Relaxed point defects in KZrSe2F (P21/m)

Each is one defect in a periodic cell, named by the atoms that it adds and removes. Nearby atoms may have rearranged, and its site needn't be the most stable one. Unless it was free, the lattice is the bulk crystal's, which may come from another functional.

One interstitial H atom (F10HK10Se20Zr10, charge +1), relaxed in r2SCAN+rVV10:
51
Lattice="-4.8063 -3.876 -8.4527 7.5485 -7.7519 -0.0216 -2.7422 -7.7519 8.4743" pbc="T T T"
Zr -0.201 -8.734 -6.875
F 1.651 -12.621 -6.329
F 1.696 -8.771 -6.246
K 3.365 -10.737 -5.965
K -4.217 -6.777 -5.857
Se -0.928 -6.817 -5.255
Se -0.935 -10.671 -5.248
H 2.377 -8.757 -3.836
Se -3.944 -8.752 -3.168
Se 3.686 -8.745 -3.159
Se -3.949 -4.865 -3.121
K -0.606 -12.585 -2.516
K -0.723 -8.737 -2.482
K -0.62 -4.904 -2.52
F 1.089 -10.567 -2.236
F 1.092 -6.909 -2.235
F 1.014 -14.555 -2.098
Zr -4.619 -10.68 -1.49
Zr -4.622 -6.857 -1.525
Zr 2.874 -10.82 -1.388
Zr 2.875 -6.664 -1.381
Se 5.325 -10.661 -0.274
Se 5.328 -6.823 -0.265
Se -2.186 -14.562 -0.208
Se -2.198 -10.682 -0.217
Se -2.212 -6.803 -0.218
Se 2.111 -12.654 0.303
Se -5.391 -12.624 0.288
Se -5.4 -8.746 0.299
Se 2.129 -8.741 0.28
Se 2.126 -4.826 0.316
Zr -2.968 -12.613 1.583
Zr 4.595 -12.619 1.569
Zr -2.976 -8.744 1.583
Zr 4.54 -8.739 1.574
F -1.052 -4.846 2.147
F -1.068 -12.614 2.179
F -1.081 -8.744 2.186
K 0.601 -14.538 2.546
K 0.588 -10.672 2.588
K 0.586 -6.808 2.566
Se 3.867 -14.546 3.198
Se -3.68 -10.685 3.227
Se 3.876 -10.683 3.202
Se 0.869 -12.625 5.334
Se 0.893 -8.733 5.296
K 4.149 -12.611 5.944
K -3.282 -8.751 5.926
F -1.704 -10.712 6.383
F -1.715 -6.784 6.367
Zr 0.214 -10.636 6.932

One interstitial H atom (F10HK10Se20Zr10, charge -1), loosely relaxed in r2SCAN+rVV10:
51
Lattice="-4.8063 -3.876 -8.4527 7.5485 -7.7519 -0.0216 -2.7422 -7.7519 8.4743" pbc="T T T"
Zr -0.261 -8.815 -6.926
F 1.563 -12.608 -6.334
F 1.651 -8.765 -6.325
K 3.295 -10.715 -5.913
K -4.254 -6.761 -5.932
Se -0.977 -10.718 -5.318
Se -0.932 -6.803 -5.307
Se -3.839 -8.73 -3.192
Se 3.648 -8.793 -3.13
Se -3.914 -4.785 -3.105
K -0.549 -8.743 -2.555
K -0.603 -4.843 -2.622
K -0.525 -12.569 -2.486
F 1.078 -6.751 -2.256
F 1.082 -14.595 -2.211
F 1.136 -10.643 -2.052
Zr -4.558 -6.779 -1.589
Zr 2.981 -6.791 -1.62
Zr -4.539 -10.66 -1.541
Zr 2.979 -10.658 -1.22
Se -1.903 -2.896 -0.357
Se 5.344 -6.832 -0.269
Se -2.184 -6.745 -0.255
Se -2.164 -14.551 -0.243
Se -2.157 -10.654 -0.243
Se 2.03 -12.76 0.242
Se -5.361 -12.599 0.238
Se -5.366 -8.753 0.237
Se 2.027 -8.56 0.237
Se 2.16 -4.822 0.199
H 3.515 -10.661 0.802
Zr 4.479 -12.398 1.443
Zr -2.956 -12.607 1.542
Zr 4.468 -8.908 1.457
Zr -2.979 -8.64 1.542
F -1.169 -4.801 2.133
F -1.051 -12.617 2.165
F -1.07 -8.719 2.152
K 0.604 -10.653 2.544
K 0.513 -6.713 2.544
K 0.577 -14.608 2.599
Se 3.868 -14.475 3.121
Se -3.67 -10.651 3.158
Se 3.959 -10.665 3.346
Se 0.954 -12.586 5.252
Se 0.978 -8.717 5.271
K -3.327 -8.694 5.832
K 4.202 -12.644 5.977
F -1.641 -10.645 6.232
F -1.635 -6.798 6.279
Zr 0.243 -10.655 6.904
